Relaxed surfaces of TeY2Si2Mg2 (R-3m)

Miller indices refer to the conventional cell with roughly a = 4.3 Å, c = 32.3 Å. A slab's termination, or an adsorbate's site, needn't be the most stable one. Unless it was free, the lattice is the bulk crystal's, which may come from another functional.

A (01-15) slab (8 Mg, 8 Si, 4 Te and 8 Y atoms), relaxed in r2SCAN+rVV10:
28
Lattice="4.3251 0 0 2.1625 12.3584 0 0 0 27.0076" pbc="T T F"
Mg 4.325 3.737 7.823
Si 2.163 2.314 8.181
Te 4.325 10.422 8.572
Y 4.325 0.442 8.666
Si 4.325 6.246 8.966
Y 2.163 8.125 8.966
Mg 2.163 4.783 9.623
Mg 2.163 1.94 10.841
Si 4.325 0.48 11.498
Y 4.325 10.932 11.793
Y 4.325 6.188 11.913
Te 2.163 8.572 11.95
Si 2.163 4.318 12.291
Mg 4.325 2.875 12.888
Mg 4.325 0.023 14.12
Si 4.325 10.938 14.717
Te 4.325 6.684 15.058
Y 2.163 9.069 15.094
Y 2.163 4.324 15.215
Si 4.325 2.418 15.509
Mg 2.163 0.958 16.167
Mg 4.325 10.473 17.385
Y 4.325 7.131 18.041
Si 2.163 9.011 18.042
Y 4.325 2.456 18.342
Te 2.163 4.835 18.435
Si 2.163 0.584 18.826
Mg 2.163 11.519 19.185

A (0001) slab (2 Mg, 2 Si, 1 Te and 2 Y atoms), relaxed in r2SCAN+rVV10:
7
Lattice="4.3251 0 0 -2.1625 3.7456 0 0 0 24.1203" pbc="T T F"
Mg 0 0 7.784
Si 2.163 1.249 8.575
Y 0 2.497 10.066
Te 0 0 12.06
Y 2.163 1.249 14.055
Si 0 2.497 15.545
Mg 0 0 16.337

A (01-18) slab (8 Mg, 8 Si, 4 Te and 8 Y atoms), relaxed in r2SCAN+rVV10:
28
Lattice="4.3251 0 0 0 14.6125 0 0 0 24.5989" pbc="T T F"
Si 0 5.441 7.648
Mg 2.163 3.973 7.907
Y 2.163 7.225 8.036
Te 0 9.503 8.179
Mg 2.163 0.445 8.586
Si 0 13.637 8.668
Y 2.163 11.71 8.769
Si 2.163 2.654 10.226
Y 0 4.619 10.408
Mg 0 1.122 10.561
Te 2.163 6.934 11.054
Mg 0 12.715 11.196
Y 0 9.241 11.449
Si 2.163 11.156 11.549
Si 0 0.147 13.05
Y 2.163 2.062 13.15
Mg 2.163 13.2 13.403
Te 0 4.368 13.545
Mg 2.163 10.181 14.038
Y 2.163 6.683 14.191
Si 0 8.648 14.373
Y 0 14.206 15.83
Si 2.163 12.278 15.931
Mg 0 10.857 16.013
Te 2.163 1.8 16.42
Y 0 4.078 16.563
Mg 0 7.33 16.692
Si 2.163 5.862 16.951

A (0 1 -1 11) slab (10 Mg, 10 Si, 5 Te and 10 Y atoms), relaxed in r2SCAN+rVV10:
35
Lattice="4.3251 0 0 2.1625 17.3891 0 0 0 26.906" pbc="T T F"
Si 4.325 4.585 7.72
Mg 2.163 3.08 7.764
Y 2.163 6.281 8.361
Te 4.325 8.519 8.847
Y 2.163 10.601 9.771
Si 2.163 1.5 9.884
Mg 4.325 0.051 9.965
Si 4.325 12.526 9.971
Mg 2.163 13.931 10.121
Y 4.325 3.374 10.344
Te 2.163 5.558 11.312
Y 4.325 7.761 12.034
Si 2.163 15.871 12.082
Mg 4.325 14.31 12.171
Mg 4.325 11.226 12.325
Si 2.163 9.634 12.434
Y 2.163 0.423 12.548
Te 4.325 2.597 13.453
Y 2.163 4.772 14.358
Si 4.325 12.95 14.472
Mg 2.163 11.358 14.581
Mg 2.163 8.275 14.735
Si 4.325 6.713 14.824
Y 2.163 14.823 14.872
Te 4.325 17.026 15.594
Y 4.325 1.821 16.562
Mg 4.325 8.653 16.785
Mg 4.325 5.144 16.941
Si 2.163 10.058 16.935
Si 2.163 3.695 17.022
Y 4.325 11.983 17.134
Te 2.163 14.065 18.059
Y 4.325 16.303 18.545
Mg 2.163 2.115 19.142
Si 4.325 0.61 19.186
